Relaxed structures from a DFT study of Y on Al's site in ScAl7N8 (Cm)

They can include metastable forms and reference structures, such as a clean host or a free molecule. Learned potentials proposed many of the starting structures, and made any amorphous part.

A periodic cell (Al27N32Sc4Y), relaxed in r2SCAN:
64
Lattice="-5.0116 6.3218 5.4805 5.0116 6.3218 -5.4805 -5.0257 6.3218 -5.484" pbc="T T T"
Al 0.097 11.026 -8.228
N -0.641 9.501 -7.421
Al -2.531 9.422 -7.348
Y -2.504 12.644 -7.327
N -0.269 12.645 -7.291
Al 0.029 6.323 -5.461
Sc 4.986 6.323 -5.479
Al -4.99 9.485 -5.459
N -3.039 9.498 -5.478
Sc -0.019 9.5 -5.487
N 2.05 9.527 -5.52
Al -4.988 15.805 -5.458
N -3.038 15.791 -5.478
N 1.985 6.322 -5.449
N -3.094 12.645 -5.225
Al -2.474 7.889 -4.575
Al 2.541 7.976 -4.592
N -0.613 7.813 -4.538
N -5.607 7.999 -4.487
N -5.619 10.934 -4.466
Al -2.489 11.069 -4.467
N -0.593 11.172 -4.489
Al -2.489 14.221 -4.467
N -5.618 14.355 -4.466
N -5.607 17.29 -4.487
N 1.835 4.516 -2.875
N 1.835 8.129 -2.876
N -3.02 4.715 -2.759
Al -0.023 4.703 -2.777
N -3.02 7.931 -2.759
Al -0.023 7.943 -2.778
Al -4.915 7.942 -2.748
Al -4.989 11.039 -2.72
N -3.09 11.031 -2.673
Al 0.023 11.095 -2.726
Al -4.989 14.251 -2.719
N -3.09 14.258 -2.673
N -0.55 6.323 -1.961
Al -2.494 6.323 -1.865
Al -7.541 9.545 -1.868
N -5.652 9.467 -1.94
N -0.649 12.645 -1.932
N -0.538 3.137 -1.814
Al -2.432 3.169 -1.825
Al -2.431 9.476 -1.826
N -0.537 9.509 -1.813
Al -7.459 12.644 -1.827
N -5.542 12.644 -1.828
Al -2.526 12.644 -1.831
N -2.946 6.323 0.024
N -2.96 9.44 -0.039
Sc -5.03 9.466 -0.006
N -7.992 12.645 -0.016
Al -4.895 6.323 0.054
Sc -0.11 6.323 0.058
Al -2.47 10.99 0.889
Al -7.486 11.079 0.906
N -5.624 11.155 0.943
Al -2.46 4.718 0.958
N -5.604 7.795 0.992
Al -2.459 7.927 0.958
N -3.084 4.799 2.754
N -3.084 7.846 2.755
Al -4.989 7.872 2.755

A periodic cell (Al27N32Sc4Y, charge +2), relaxed in r2SCAN:
64
Lattice="-5.0116 6.3218 5.4805 5.0116 6.3218 -5.4805 -5.0257 6.3218 -5.484" pbc="T T T"
Al 0.159 11.018 -8.278
N -0.709 9.573 -7.424
Al -2.465 9.181 -7.149
Y -2.138 12.389 -6.943
Al -5.008 9.49 -5.452
Sc 0.021 9.508 -5.479
Al -5.011 15.81 -5.455
N -3.054 9.518 -5.446
N 2.087 9.467 -5.44
N -3.07 15.791 -5.442
N -3.164 12.644 -5.074
N -0.603 7.819 -4.565
Al 2.548 7.806 -4.645
Al -2.46 7.875 -4.529
N -5.615 7.977 -4.496
N -5.592 10.925 -4.454
N -0.614 11.18 -4.52
N -5.599 14.379 -4.452
N -5.619 17.329 -4.495
Al -2.52 11.05 -4.38
Al -2.512 14.241 -4.429
N 1.644 5.495 -3.114
N 1.732 7.121 -3.022
N -3.001 4.665 -2.752
Al -0.145 4.872 -2.796
Al -0.088 7.767 -2.774
Al -4.896 7.953 -2.775
N -3.025 7.987 -2.751
Al -4.977 11.04 -2.723
Al 0.01 11.068 -2.745
Al -4.972 14.26 -2.731
N -3.084 14.306 -2.652
N -3.086 10.994 -2.627
N -0.625 12.643 -1.982
N -0.805 6.326 -1.906
N -5.701 9.433 -1.944
N -5.563 12.655 -1.863
Al -2.504 12.655 -1.92
Al -2.383 3.172 -1.789
N -0.453 3.203 -1.845
N -4.983 6.324 -1.775
Al -2.692 6.33 -1.812
N -0.452 9.439 -1.848
Al -2.386 9.465 -1.79
Al -7.459 12.626 -1.833
Al -7.477 9.709 -1.676
N -3.034 12.656 -0.168
Sc -0.16 6.331 0.04
Sc -4.994 9.465 -0.005
N -2.924 9.497 0.035
Al -4.968 12.644 -0.029
N -7.98 12.654 -0.019
N -2.902 6.324 0.14
Al -4.775 6.338 0.152
Al -2.472 11.159 0.805
Al -7.487 11.09 0.929
N -5.644 11.148 0.889
Al -2.412 4.683 0.99
N -5.617 7.802 0.972
Al -2.416 7.962 0.99
Al -5.006 7.897 2.737
N -3.096 4.743 2.766
N -3.1 7.862 2.763
Sc -5.015 6.332 5.44

A periodic cell (Al27N32Sc4Y, charge -2, atomic moments summing to 1.1 μB), relaxed in r2SCAN:
64
Lattice="-5.0116 6.3218 5.4805 5.0116 6.3218 -5.4805 -5.0257 6.3218 -5.484" pbc="T T T"
Al 0.033 11.036 -8.235
Al -2.52 9.433 -7.356
N -0.639 9.489 -7.416
Y -2.7 12.645 -7.252
N -0.353 12.645 -7.3
N 2.002 6.323 -5.463
N -2.995 9.485 -5.47
Sc -0.012 9.485 -5.48
N 2.054 9.544 -5.529
Al -4.952 9.566 -5.493
Al -4.951 15.724 -5.493
N -2.994 15.805 -5.47
Al 0.042 6.323 -5.426
N -2.975 12.645 -5.061
Al -2.464 7.884 -4.554
Al 2.572 7.991 -4.615
N -0.602 7.815 -4.512
N -5.579 8.026 -4.533
N -5.633 10.947 -4.451
N -0.556 11.151 -4.478
N -5.633 14.343 -4.451
N -5.579 17.264 -4.532
Al -2.458 11.056 -4.438
Al -2.458 14.234 -4.438
N 1.861 4.479 -2.936
N 1.861 8.167 -2.936
N -3.079 4.711 -2.763
Al -4.979 7.932 -2.755
N -3.079 7.935 -2.763
Al 0.006 4.709 -2.713
Al 0.006 7.937 -2.713
Al -4.987 11.046 -2.733
Al 0.037 11.094 -2.725
Al -4.987 14.243 -2.733
N -3.094 11.012 -2.65
N -3.094 14.278 -2.65
N -0.693 6.323 -2.068
Al -2.55 6.323 -1.878
Al -7.532 9.535 -1.876
N -5.65 9.478 -1.936
Al -2.527 12.644 -1.851
N -0.647 12.645 -1.942
N -0.56 3.111 -1.832
Al -2.445 3.186 -1.827
Al -2.445 9.459 -1.827
N -0.559 9.535 -1.832
Al -7.44 12.644 -1.812
N -5.528 12.645 -1.802
Sc -0.038 6.323 -0.053
Al -4.955 6.323 0.031
N -2.995 6.323 0.019
N -2.958 9.423 -0.049
Sc -5.023 9.483 0
N -7.982 12.645 -0.006
Sc -0.018 12.645 -0.007
Al -2.439 10.976 0.866
Al -7.476 11.083 0.926
Al -2.457 4.736 0.955
N -5.567 7.816 1.002
Al -2.457 7.909 0.955
N -5.613 11.152 0.968
N -3.075 4.81 2.772
N -3.075 7.836 2.772
Al -4.975 7.873 2.756

A periodic cell (Al27N32Sc4Y, charge -4), relaxed in r2SCAN:
64
Lattice="-5.0116 6.3218 5.4805 5.0116 6.3218 -5.4805 -5.0257 6.3218 -5.484" pbc="T T T"
Al 0.005 11.008 -8.274
Al -2.51 9.448 -7.353
N -0.629 9.479 -7.403
N -0.342 12.645 -7.333
Y -2.717 12.644 -7.229
Al -4.894 9.723 -5.583
Al -4.893 15.565 -5.584
N -2.95 6.323 -5.463
N 2.035 6.323 -5.481
N -2.915 9.46 -5.451
Sc -0.038 9.467 -5.452
N 2.031 9.558 -5.549
N -2.914 15.829 -5.451
Al 0.072 6.323 -5.368
N -2.934 12.644 -5.06
Al 2.617 8.016 -4.656
N -5.539 8.07 -4.591
N -5.539 17.22 -4.59
Al -2.425 7.87 -4.517
N -0.55 11.16 -4.484
N -0.56 7.802 -4.448
N -5.679 10.973 -4.406
Al -2.458 11.051 -4.447
Al -2.458 14.238 -4.447
N -5.679 14.316 -4.406
N 1.932 4.47 -2.987
N 1.931 8.175 -2.987
N -3.123 4.697 -2.769
N -3.123 7.949 -2.769
Al -5.006 7.96 -2.793
N -3.118 11.024 -2.662
Al -5.007 11.063 -2.725
Al 0.025 11.105 -2.731
Al -5.007 14.226 -2.725
N -3.118 14.265 -2.662
Al 0.058 4.712 -2.562
Al 0.058 7.934 -2.562
N -0.841 6.323 -2.077
N -0.611 3.051 -1.876
Al -2.649 6.323 -1.871
Al -7.522 9.52 -1.873
N -5.641 9.489 -1.923
N -0.611 9.595 -1.876
Al -2.531 12.645 -1.865
N -0.656 12.645 -1.949
Al -2.47 3.183 -1.847
Al -2.47 9.463 -1.846
Al -7.438 12.645 -1.787
N -5.53 12.645 -1.755
Sc -0.059 6.322 -0.157
N -2.98 9.409 -0.069
Al -4.979 6.323 0.018
N -3.049 6.323 0.037
Sc -5.05 9.501 0.029
Sc -0.005 12.644 -0.013
Al -2.394 10.951 0.824
Al -2.479 4.74 0.964
N -5.562 7.807 0.997
Al -2.479 7.905 0.964
Al -7.436 11.097 0.963
N -5.571 11.166 1.032
Al -4.987 7.862 2.749
N -3.09 4.812 2.797
N -3.09 7.833 2.797

A periodic cell (Al27N32Sc4Y, charge -4, atomic moments summing to 1.2 μB), relaxed in r2SCAN:
64
Lattice="-5.0116 6.3218 5.4805 5.0116 6.3218 -5.4805 -5.0257 6.3218 -5.484" pbc="T T T"
Al 0.043 11.062 -8.269
N -0.569 9.469 -7.542
Al -2.445 9.459 -7.431
Y -2.737 12.612 -7.239
N -0.316 12.618 -7.225
N -2.57 9.726 -5.573
Al -0.049 6.313 -5.469
Sc -4.945 6.506 -5.472
Al -4.936 9.269 -5.468
N 1.933 9.525 -5.526
Sc -0.225 9.551 -5.522
Al -4.963 15.786 -5.481
N -3.009 15.783 -5.467
N -2.987 12.698 -5.041
Al -2.607 7.966 -4.738
N -0.655 7.818 -4.565
Al 2.37 7.953 -4.574
N -5.56 17.318 -4.562
N -5.584 10.792 -4.492
N -5.578 14.329 -4.525
Al -2.354 11.162 -4.421
N -0.467 11.242 -4.397
Al -2.411 14.252 -4.423
N -5.883 7.901 -4.338
N 1.85 4.452 -3.003
N 1.743 8.161 -2.856
N -3.077 4.726 -2.785
N -3.112 7.946 -2.815
Al -0.081 7.944 -2.786
Al -4.964 10.997 -2.771
Al -4.938 14.223 -2.797
Al 0.005 4.709 -2.72
Al -5.034 7.9 -2.715
N -3.069 11.018 -2.663
Al 0.076 11.114 -2.67
N -3.062 14.277 -2.651
N -0.692 6.347 -2.078
Al -2.551 6.339 -1.916
Al -7.533 9.514 -1.86
N -5.648 9.475 -1.888
Al -2.443 9.452 -1.865
Al -7.403 12.623 -1.854
N -5.504 12.621 -1.888
N -0.644 12.653 -1.896
Al -2.49 3.199 -1.801
N -0.616 3.159 -1.829
N -0.563 9.528 -1.833
Al -2.522 12.652 -1.826
Sc -0.045 6.234 -0.051
N -2.907 9.422 -0.076
N -7.852 12.552 -0.066
N -2.923 6.306 0.01
Sc -4.963 9.485 0.033
N -3.12 12.623 -0.01
Al -4.88 6.346 0.08
Al -2.416 11.017 0.828
Al -2.437 4.66 0.933
Al -2.396 7.904 0.924
Al -7.46 11.054 0.91
N -5.609 11.132 0.97
N -5.519 7.841 1.053
N -3.016 7.834 2.734
N -3.037 4.782 2.756
Al -4.931 7.908 2.853

A periodic cell (Al27N32Sc4Y, charge -3, atomic moments summing to 0.5 μB), relaxed in r2SCAN:
64
Lattice="-5.0116 6.3218 5.4805 5.0116 6.3218 -5.4805 -5.0257 6.3218 -5.484" pbc="T T T"
Al 0.039 11.044 -8.252
Al -2.509 9.429 -7.362
N -0.631 9.488 -7.427
Y -2.719 12.645 -7.301
N -0.342 12.646 -7.314
N 2.015 6.323 -5.469
Sc 4.979 6.324 -5.461
N -2.972 9.482 -5.473
Sc -0.02 9.487 -5.486
Al -4.935 9.596 -5.511
N 2.056 9.55 -5.538
Al -4.934 15.694 -5.511
N -2.971 15.808 -5.473
Al 0.058 6.324 -5.409
N -2.974 12.645 -5.068
Al -2.452 7.876 -4.553
Al 2.589 8.001 -4.619
N -0.59 7.811 -4.503
N -5.565 8.062 -4.545
N -0.549 11.159 -4.48
N -5.565 17.229 -4.545
N -5.638 10.956 -4.446
Al -2.448 11.064 -4.448
Al -2.448 14.227 -4.448
N -5.637 14.335 -4.446
N 1.868 4.453 -2.953
N 1.868 8.194 -2.953
N -3.071 4.711 -2.765
Al -4.972 7.926 -2.772
N -3.07 7.936 -2.764
Al 0.02 4.709 -2.705
Al 0.02 7.938 -2.705
N -3.092 11.012 -2.658
Al -4.986 11.05 -2.736
Al 0.04 11.102 -2.724
Al -4.986 14.241 -2.736
N -3.093 14.278 -2.658
N -0.691 6.323 -2.064
Al -2.544 6.324 -1.877
Al -7.52 9.54 -1.882
N -5.643 9.482 -1.946
Al -2.52 12.645 -1.859
N -0.648 12.646 -1.943
N -0.563 3.099 -1.841
Al -2.443 3.186 -1.831
Al -2.442 9.461 -1.831
N -0.562 9.548 -1.841
Al -7.436 12.645 -1.806
N -5.522 12.646 -1.796
Sc -0.022 6.324 -0.063
N -2.956 9.418 -0.057
Al -4.959 6.324 0.015
N -3 6.324 0.021
Sc -5.031 9.482 -0.005
N -7.97 12.646 -0.007
Al -2.422 10.968 0.862
Al -7.463 11.093 0.928
Al -2.457 4.738 0.951
N -5.56 7.811 1
Al -2.457 7.908 0.951
N -5.601 11.158 0.977
N -3.072 4.816 2.772
N -3.072 7.831 2.772
Al -4.972 7.867 2.756

A periodic cell (Al27N32Sc4Y, charge -1, atomic moments summing to 0.5 μB), relaxed in r2SCAN:
64
Lattice="-5.0116 6.3218 5.4805 5.0116 6.3218 -5.4805 -5.0257 6.3218 -5.484" pbc="T T T"
Al 0.057 11.032 -8.23
N -0.633 9.5 -7.396
Al -2.517 9.437 -7.34
Y -2.603 12.707 -7.29
N -0.326 12.655 -7.3
N 2 6.321 -5.459
Al -4.976 9.503 -5.467
N -3.026 9.486 -5.472
Sc 0.011 9.48 -5.463
N 2.079 9.543 -5.543
Al -4.95 15.742 -5.494
N -2.99 15.796 -5.487
Al 0.041 6.326 -5.447
N -3.028 12.603 -5.149
Al -2.461 7.884 -4.562
Al 2.572 7.985 -4.628
N -0.602 7.805 -4.503
N -5.582 7.996 -4.519
N -5.591 10.959 -4.496
N -0.563 11.154 -4.49
Al -2.472 14.204 -4.466
N -5.59 17.262 -4.512
Al -2.462 11.041 -4.449
N -5.648 14.369 -4.431
N 1.862 8.175 -2.95
N 1.847 4.532 -2.866
N -3.055 4.71 -2.774
Al -0.018 4.687 -2.795
Al -4.935 7.933 -2.76
N -3.038 7.926 -2.755
Al -4.979 11.051 -2.751
Al 0.014 7.928 -2.704
N -3.086 11.019 -2.662
Al 0.039 11.096 -2.734
Al -4.986 14.256 -2.713
N -3.085 14.263 -2.672
N -0.611 6.267 -2.015
N -5.645 9.477 -1.968
Al -2.51 6.308 -1.877
Al -7.531 9.553 -1.895
N -0.643 12.645 -1.941
N -0.534 3.132 -1.828
Al -2.429 3.18 -1.843
Al -2.438 9.471 -1.819
N -0.554 9.535 -1.829
N -5.527 12.648 -1.819
Al -2.521 12.639 -1.843
Al -7.441 12.653 -1.825
Al -4.918 6.316 0.035
N -2.964 6.331 0.014
Sc -0.062 6.419 -0.001
N -2.974 9.44 -0.034
Sc -5.042 9.463 -0.029
N -7.98 12.643 -0.016
Sc -0.015 12.626 -0.008
Al -2.429 4.737 0.94
Al -2.456 10.985 0.895
Al -7.477 11.078 0.905
N -5.613 11.145 0.928
N -5.584 7.796 0.993
Al -2.474 7.927 0.964
N -3.067 4.819 2.747
Al -4.979 7.872 2.754
N -3.08 7.854 2.77

A periodic cell (Al27N32Sc4Y), relaxed in r2SCAN:
64
Lattice="-5.0116 6.3218 5.4805 5.0116 6.3218 -5.4805 -5.0257 6.3218 -5.484" pbc="T T T"
Al 0.019 11.043 -8.182
N -0.645 9.462 -7.421
Al -2.524 9.477 -7.325
Al -2.463 12.642 -7.303
N -0.547 12.642 -7.291
Al -2.524 15.808 -7.326
Y -0.031 6.319 -5.475
N 2.252 6.32 -5.469
Al -4.985 9.466 -5.466
N -3.06 9.501 -5.479
Sc -0.014 9.542 -5.475
N 2.061 9.454 -5.47
N -2.984 12.642 -5.487
Al -4.983 15.819 -5.466
N -3.058 15.784 -5.479
N -5.623 10.935 -4.552
N -5.621 14.349 -4.553
Al -2.531 7.944 -4.499
Al 2.624 7.926 -4.518
N -5.539 7.997 -4.466
Al -2.484 11.084 -4.549
N -0.61 11.185 -4.494
Al -2.482 14.2 -4.549
N -5.539 17.287 -4.466
N -0.69 8.041 -4.35
Al -5.003 11.024 -2.813
Al -5.002 14.261 -2.814
N -3.101 4.719 -2.68
Al 0.025 4.703 -2.668
N 1.939 4.753 -2.727
Al -4.992 7.918 -2.702
N -3.102 7.921 -2.679
Al 0.025 7.937 -2.67
N 1.939 7.888 -2.726
N -3.085 11.055 -2.731
Al 0.024 11.074 -2.748
N -3.084 14.229 -2.731
N -5.639 12.643 -2.126
N -0.571 12.642 -1.958
N -0.618 6.321 -1.948
N -5.656 9.5 -1.94
Al -7.506 12.642 -1.907
Al -2.439 12.642 -1.87
Al -2.445 3.142 -1.812
N -0.535 3.114 -1.788
Al -2.51 6.32 -1.835
Al -2.444 9.498 -1.813
N -0.534 9.525 -1.787
Al -4.985 6.32 0.028
N -3.031 6.321 0.021
Sc -0.026 6.319 0.004
Sc -5.024 9.422 0.006
N -2.95 9.509 0.009
N -7.883 12.643 -0.006
Sc 0 12.642 -0.002
Al -2.467 4.712 0.932
Al -2.466 7.929 0.932
N -5.62 7.778 0.986
Al -7.542 11.02 0.98
Al -2.387 11.037 0.962
N -5.701 10.919 1.132
N -3.097 4.73 2.732
Al -4.987 7.888 2.732
N -3.096 7.911 2.732

A periodic cell (Al27N32Sc4Y, charge +2), relaxed in r2SCAN:
64
Lattice="-5.0116 6.3218 5.4805 5.0116 6.3218 -5.4805 -5.0257 6.3218 -5.484" pbc="T T T"
Al 0.049 11.047 -8.131
Al -2.498 9.475 -7.326
N -0.602 9.451 -7.331
Al -2.44 12.644 -7.274
N -0.543 12.643 -7.282
Al -4.93 9.443 -5.506
N 1.928 9.368 -5.473
N -2.968 12.645 -5.457
Al -4.93 15.846 -5.506
Sc -0.176 9.331 -5.354
N -2.948 9.434 -5.444
N -2.949 15.855 -5.445
Sc -5.056 12.643 -5.295
N -5.666 10.84 -4.6
N -5.666 14.446 -4.603
Al -2.664 7.767 -4.509
Al 2.692 7.946 -4.484
Al -2.471 11.075 -4.548
N -0.586 11.107 -4.547
Al -2.47 14.216 -4.548
N -5.479 8.03 -4.433
N -5.482 17.256 -4.432
N -0.746 5.487 -4.293
N -0.753 7.162 -4.288
Al -5.051 10.973 -2.882
Al -5.052 14.317 -2.886
Al 0.078 11.038 -2.796
N -3.075 4.742 -2.664
N 1.946 4.764 -2.715
N -3.076 7.903 -2.663
N 1.945 7.879 -2.715
N -3.112 11.08 -2.727
N -3.113 14.207 -2.726
Al 0.042 4.851 -2.582
Al 0.041 7.793 -2.582
Al -4.963 7.918 -2.65
N -5.713 12.644 -2.314
N -0.478 12.645 -2.094
Al -7.567 12.644 -1.951
Al -2.284 12.642 -2.006
N -0.542 3.165 -1.874
N -5.614 9.513 -1.853
N -0.541 9.48 -1.875
Al -2.487 3.141 -1.809
Al -2.501 6.322 -1.756
Al -7.509 9.49 -1.845
Al -2.486 9.502 -1.81
N -0.615 6.321 -1.712
Y -4.599 12.668 -0.474
N -8.102 12.644 -0.114
Al -4.986 6.325 0.021
N -3.08 9.594 0.006
N -2.469 12.643 -0.034
Sc -0.165 12.643 -0.039
N -3.058 6.321 0.061
Sc -5.181 9.645 0.12
Al -2.517 4.67 0.902
N -5.596 7.867 0.932
Al -2.517 7.973 0.901
Al -2.323 11.02 0.995
Al -7.673 11.2 0.97
N -3.076 4.685 2.707
Al -4.934 7.93 2.683
N -3.076 7.959 2.707

A periodic cell (Al27N32Sc4Y, charge -2, atomic moments summing to 1.2 μB), relaxed in r2SCAN:
64
Lattice="-5.0116 6.3218 5.4805 5.0116 6.3218 -5.4805 -5.0257 6.3218 -5.484" pbc="T T T"
Al 0.005 11.056 -8.177
N -0.697 9.517 -7.442
Al -2.549 9.488 -7.334
Al -2.47 12.642 -7.322
N -0.561 12.642 -7.297
Al -2.549 15.797 -7.333
Sc 0.028 9.409 -5.525
N -3.075 9.497 -5.488
N 2.134 9.502 -5.469
N -2.95 12.642 -5.497
N -3.076 15.788 -5.488
Al -4.991 9.477 -5.446
Sc -5.017 12.642 -5.41
Al -4.992 15.806 -5.446
Al -2.441 11.062 -4.572
Al -2.44 14.223 -4.573
Al -2.562 7.921 -4.497
Al 2.622 7.942 -4.55
N -5.53 8.007 -4.459
N -5.589 10.94 -4.495
N -0.577 11.15 -4.534
N -5.588 14.344 -4.494
N -5.53 17.278 -4.458
N -0.761 8.013 -4.294
N 1.912 4.765 -2.751
N -3.045 11.047 -2.761
Al 0.019 11.054 -2.786
N -3.044 14.238 -2.762
N -3.125 4.728 -2.657
Al -0.006 4.725 -2.669
Al -5.006 7.907 -2.697
N -3.124 7.912 -2.657
Al -0.006 7.916 -2.668
N 1.912 7.876 -2.75
Al -4.988 11.012 -2.711
Al -4.987 14.272 -2.709
N -5.712 12.642 -2.152
N -5.708 9.445 -1.962
N -0.551 12.642 -2.02
N -0.62 6.32 -1.87
Al -7.552 12.642 -1.893
Al -2.415 12.643 -1.9
Al -2.43 3.148 -1.813
N -0.522 3.12 -1.777
Al -2.509 6.32 -1.808
Al -2.43 9.493 -1.813
N -0.522 9.522 -1.777
Y -5.002 12.647 -0.066
Al -4.983 6.32 0.029
N -3.021 6.32 0.042
N -2.877 9.459 0.012
Sc -4.983 9.552 -0.044
N -7.972 12.642 -0.013
N -2.621 12.642 -0.01
Sc -0.114 12.642 -0.025
N -5.588 7.811 0.947
Al -2.39 11.02 0.93
Al -2.44 4.725 0.954
Al -2.439 7.915 0.954
Al -7.573 11.042 0.984
N -5.772 10.951 1.185
N -3.112 4.721 2.732
Al -4.992 7.908 2.695
N -3.112 7.919 2.732

A periodic cell (Al27N32Sc4Y, charge -4), relaxed in r2SCAN:
64
Lattice="-5.0116 6.3218 5.4805 5.0116 6.3218 -5.4805 -5.0257 6.3218 -5.484" pbc="T T T"
Al -0.03 11.039 -8.154
N -0.657 9.471 -7.39
Al -2.519 9.478 -7.316
Al -2.463 12.642 -7.322
N -0.571 12.641 -7.281
Sc 0.092 9.282 -5.454
N -3.099 9.487 -5.487
N 2.212 9.605 -5.533
N -2.901 12.642 -5.477
N -3.096 15.798 -5.485
Al -5.023 9.462 -5.436
Sc -4.959 12.641 -5.414
Al -5.018 15.822 -5.438
Al 2.501 7.956 -4.655
Al -2.4 11.028 -4.584
Al -2.402 14.254 -4.583
Al -2.615 7.887 -4.502
N -5.559 10.961 -4.496
N -0.541 11.124 -4.544
N -5.56 14.324 -4.5
N -5.596 8.033 -4.42
N -5.593 17.248 -4.419
N -0.87 8.01 -4.199
N -3.023 11.027 -2.777
Al 0.072 11.052 -2.801
N -3.026 14.255 -2.774
Al 0.009 4.731 -2.661
N -3.171 4.752 -2.658
N 1.927 4.754 -2.722
Al -5.044 7.922 -2.675
N -3.174 7.89 -2.656
Al 0.01 7.909 -2.662
N 1.927 7.886 -2.715
Al -4.96 11.015 -2.734
Al -4.963 14.27 -2.74
N -5.626 12.644 -2.109
N -0.491 12.643 -2.08
Al -2.344 12.64 -1.973
N -5.67 9.49 -1.911
Al -7.496 12.643 -1.856
N -0.489 3.104 -1.783
Al -2.398 3.193 -1.849
Al -2.515 6.321 -1.811
N -0.614 6.32 -1.837
Al -2.398 9.449 -1.848
Al -7.53 9.484 -1.835
N -0.488 9.536 -1.782
N -2.459 12.638 -0.134
Al -4.975 6.32 0.036
N -3.018 6.321 0.044
N -2.805 9.362 -0.049
Sc -4.923 9.678 0.022
N -8.031 12.642 -0.035
Y -4.852 12.642 -0.028
Sc -0.247 12.642 -0.025
Al -2.501 11.005 0.826
Al -2.408 4.753 0.938
N -5.554 7.837 0.937
Al -2.41 7.889 0.937
Al -7.623 11.077 0.979
N -5.876 10.954 1.278
N -3.056 4.73 2.727
Al -4.94 7.911 2.679
N -3.057 7.911 2.726

A periodic cell (Al27N32Sc4Y, charge -4, atomic moments summing to 1.2 μB), relaxed in r2SCAN:
64
Lattice="-5.0116 6.3218 5.4805 5.0116 6.3218 -5.4805 -5.0257 6.3218 -5.484" pbc="T T T"
Al -0.02 11.045 -8.156
N -0.683 9.507 -7.402
Al -2.53 9.483 -7.31
Al -2.455 12.645 -7.311
N -0.561 12.643 -7.292
Al -2.535 15.796 -7.317
Sc 0.118 9.304 -5.483
N -3.104 9.488 -5.488
N 2.234 9.584 -5.511
N -2.906 12.645 -5.482
N -3.115 15.793 -5.493
Al -5.025 9.48 -5.438
Sc -4.968 12.643 -5.4
Al -5.029 15.801 -5.44
Al 2.542 7.95 -4.606
Al -2.402 11.032 -4.597
N -0.539 11.129 -4.564
Al -2.401 14.258 -4.597
Al -2.611 7.891 -4.512
N -5.549 10.964 -4.467
N -5.554 14.321 -4.464
N -5.564 8.019 -4.443
N -5.559 17.259 -4.432
N -0.844 7.976 -4.271
N -3.002 11.032 -2.796
Al 0.051 11.051 -2.812
N -3.011 14.253 -2.789
N -3.16 4.746 -2.65
Al 0.004 4.736 -2.689
N 1.93 4.762 -2.703
Al -5.034 7.919 -2.683
N -3.155 7.899 -2.66
Al 0.002 7.903 -2.692
N 1.921 7.873 -2.715
Al -4.96 11.014 -2.653
Al -4.964 14.263 -2.664
N -5.699 12.644 -2.118
N -0.509 12.646 -2.084
Al -2.371 12.637 -1.964
N -5.708 9.444 -1.929
Al -7.534 12.643 -1.861
N -0.496 3.12 -1.795
Al -2.406 3.178 -1.844
Al -2.509 6.322 -1.81
N -0.612 6.321 -1.848
Al -2.41 9.471 -1.843
N -0.498 9.521 -1.798
N -2.465 12.625 -0.101
Al -4.966 6.328 0.025
N -3.004 6.327 0.046
N -2.777 9.396 -0.027
Sc -4.89 9.687 0.002
N -8.061 12.641 -0.027
Y -4.837 12.603 -0.022
Sc -0.224 12.638 -0.036
N -5.549 7.851 0.911
Al -2.455 11.006 0.901
Al -2.396 4.752 0.957
Al -2.402 7.898 0.955
Al -7.644 11.066 0.972
N -5.884 10.967 1.234
N -3.082 4.722 2.728
Al -4.96 7.918 2.667
N -3.083 7.923 2.73

A periodic cell (Al27N32Sc4Y, charge -3, atomic moments summing to 0.6 μB), relaxed in r2SCAN:
64
Lattice="-5.0116 6.3218 5.4805 5.0116 6.3218 -5.4805 -5.0257 6.3218 -5.484" pbc="T T T"
Al 0 11.048 -8.16
N -0.69 9.511 -7.417
Al -2.542 9.477 -7.321
Al -2.476 12.639 -7.322
N -0.573 12.628 -7.289
Al -2.546 15.788 -7.344
Sc 0.045 9.33 -5.501
N -3.092 9.484 -5.483
N 2.154 9.527 -5.486
N -2.944 12.636 -5.492
N -3.066 15.792 -5.49
Al -5.009 9.458 -5.43
Sc -5.01 12.64 -5.371
Al -4.984 15.816 -5.448
Al 2.561 7.919 -4.598
Al -2.429 11.043 -4.58
Al -2.421 14.225 -4.58
Al -2.584 7.899 -4.489
N -5.569 7.987 -4.457
N -5.586 10.929 -4.48
N -0.569 11.132 -4.545
N -5.594 14.362 -4.504
N -5.535 17.263 -4.437
N -0.814 7.997 -4.248
N 1.898 7.866 -2.754
N -3.044 11.035 -2.776
Al 0.023 11.046 -2.798
N -3.034 14.242 -2.773
N -3.134 4.733 -2.655
N 1.923 4.754 -2.737
Al -5.026 7.879 -2.701
Al -0.017 7.898 -2.659
Al -4.996 10.99 -2.689
Al -4.976 14.3 -2.731
Al 0.009 4.728 -2.63
N -3.148 7.894 -2.647
N -5.7 12.668 -2.188
N -5.718 9.405 -1.979
N -0.538 12.642 -2.05
Al -7.546 12.634 -1.894
Al -2.396 12.63 -1.929
N -0.511 3.105 -1.761
Al -2.419 3.158 -1.822
Al -2.507 6.314 -1.8
N -0.617 6.317 -1.819
Al -2.44 9.483 -1.815
N -0.524 9.524 -1.773
Sc -5.016 9.63 -0.052
Y -5 12.636 -0.138
N -2.579 12.6 -0.054
Al -4.984 6.316 0.032
N -3.02 6.321 0.049
N -2.894 9.454 0.005
N -7.989 12.635 -0.027
Sc -0.157 12.627 -0.036
Al -2.435 4.725 0.949
N -5.577 7.821 0.933
Al -2.449 7.922 0.947
Al -2.399 11.006 0.921
Al -7.558 11.058 0.985
N -5.781 10.962 1.268
N -3.108 4.715 2.724
Al -4.984 7.914 2.682
N -3.104 7.918 2.729
